Relaxed structures from a DFT study of a free-standing (111) film of 5 cation layers cut from polar orthorhombic (Pca21) ZrO2; polar axis c, with 1 × (O²⁻ added on the positive face and O²⁻ taken off on the negative face) per 46 Å² cell

They can include metastable forms, forms that only their symmetry keeps from distorting, and reference structures, such as a clean host or a free molecule. Many lattices were held, and may come from another functional. Learned potentials proposed many of the starting structures, and made any amorphous part.

A film (40 O and 20 Zr atoms), relaxed in r2SCAN+rVV10:
60
Lattice="7.1749 0 0 3.5716 6.3778 0 0 0 27.4" pbc="T T F"
O 7.408 1.503 7.042
O 3.837 2.454 7.023
O 5.531 5.488 7.08
O 9.312 5.57 7.193
Zr 3.863 4.467 7.699
Zr 5.558 1.33 7.842
Zr 2.066 1.429 7.788
Zr 7.41 4.724 8.008
O 3.722 0.327 8.42
O 5.929 3.286 8.546
O 9.014 3.394 8.514
O 4.17 5.057 9.537
O 5.761 0.69 9.729
O 1.722 1.15 9.798
O 7.448 4.781 10.055
O 3.843 2.572 10.305
Zr 3.648 0.503 10.654
Zr 5.524 3.716 10.716
Zr 9.029 3.337 10.766
Zr 0.158 0.242 10.981
O 7.128 2.409 11.27
O 5.629 5.657 11.617
O 9.838 4.947 11.674
O 4.704 0.744 12.3
O 2.256 2.157 12.4
O 5.2 3.301 12.748
O 7.631 4.385 13.043
O 0.239 0.349 13.094
Zr 7.163 2.454 13.56
Zr 9.033 5.695 13.645
Zr 3.693 2.152 13.842
Zr 5.394 5.288 13.757
O 3.44 4.256 14.303
O 3.212 0.228 14.365
O 5.656 1.3 14.651
O 1.412 2.459 15.012
O 6.141 3.859 15.104
O 4.582 6.036 15.726
O 8.797 5.323 15.782
O 3.727 2.195 16.128
Zr 3.523 4.361 16.42
Zr 1.828 1.265 16.634
Zr 5.331 0.885 16.685
Zr 7.209 4.094 16.743
O 7.011 2.028 17.1
O 6.979 6.196 17.343
O 1.961 3.45 17.603
O 5.093 3.911 17.672
O 10.254 5.92 17.864
O 1.842 1.205 18.883
O 4.924 1.314 18.854
O 7.134 4.271 18.978
Zr 7.016 6.252 19.39
Zr 8.79 3.17 19.612
Zr 5.297 3.269 19.557
Zr 6.992 0.132 19.702
O 5.116 5.408 20.207
O 8.895 5.489 20.32
O 7.019 2.145 20.377
O 3.447 3.096 20.359

A film (40 O and 20 Zr atoms), relaxed in r2SCAN+rVV10:
60
Lattice="7.1749 0 0 3.5716 6.3778 0 0 0 27.4" pbc="T T F"
O 7.405 1.513 7.04
O 3.833 2.477 7.024
O 5.535 5.498 7.074
O 9.303 5.586 7.191
Zr 3.86 4.49 7.692
Zr 5.554 1.349 7.844
Zr 2.06 1.452 7.789
Zr 7.409 4.749 8.016
O 3.712 0.35 8.432
O 5.943 3.298 8.55
O 9.01 3.417 8.528
O 4.187 5.079 9.526
O 5.761 0.693 9.72
O 1.7 1.167 9.789
O 7.443 4.801 10.067
O 3.849 2.591 10.268
Zr 3.628 0.54 10.668
Zr 5.519 3.727 10.705
Zr 9.013 3.345 10.77
Zr 0.147 0.244 10.973
O 7.118 2.398 11.282
O 5.626 5.658 11.622
O 9.884 4.926 11.672
O 4.763 0.737 12.276
O 2.333 2.065 12.314
O 5.19 3.307 12.751
O 7.712 4.311 12.978
O 0.236 0.337 13.108
Zr 7.138 2.433 13.547
Zr 9.023 5.679 13.628
Zr 5.368 5.28 13.742
Zr 3.678 2.125 13.828
O 3.262 0.164 14.306
O 3.436 4.237 14.315
O 5.637 1.303 14.655
O 1.464 2.377 14.938
O 6.193 3.857 15.072
O 4.606 6.014 15.725
O 8.792 5.32 15.783
O 3.713 2.183 16.136
Zr 3.507 4.357 16.415
Zr 1.811 1.266 16.629
Zr 5.32 0.887 16.677
Zr 7.187 4.118 16.747
O 7.009 2.037 17.066
O 6.969 6.205 17.349
O 1.936 3.456 17.592
O 5.088 3.907 17.662
O 10.257 5.93 17.857
O 1.832 1.215 18.891
O 4.924 1.318 18.855
O 7.12 4.281 18.984
Zr 7.007 6.264 19.395
Zr 8.777 3.177 19.609
Zr 5.287 3.277 19.556
Zr 6.981 0.14 19.698
O 5.103 5.414 20.204
O 8.887 5.495 20.318
O 7.008 2.154 20.376
O 3.436 3.103 20.353
